Relaxed point defects in TaAlB4 (P6/mmm)

Each is one defect in a periodic cell, named by the atoms that it adds and removes. Nearby atoms may have rearranged, and its site needn't be the most stable one. Unless it was free, the lattice is the bulk crystal's, which may come from another functional.

One interstitial H atom (Al3B12HTa3), relaxed in r2SCAN with the lattice free:
19
Lattice="-4.5058 -2.6014 0 4.5058 -2.6014 0 0 -0.0001 6.9483" pbc="T T T"
Ta -1.447 -2.644 0.037
Ta 1.501 -2.548 0.037
H -3.005 -1.744 0.037
Ta -0.056 -0.042 0.037
B 0.004 -3.482 1.856
B -0.001 -1.744 1.865
B 3.003 -1.744 1.865
B -1.508 -0.88 1.856
B 1.501 -0.872 1.856
B -3.005 -1.744 1.957
Al -1.488 -2.62 3.511
Al 1.501 -2.594 3.511
Al -0.016 -0.019 3.511
B -3.005 -1.744 5.066
B 0.004 -3.482 5.167
B -0.001 -1.744 5.157
B 3.003 -1.744 5.157
B -1.508 -0.88 5.167
B 1.501 -0.872 5.167
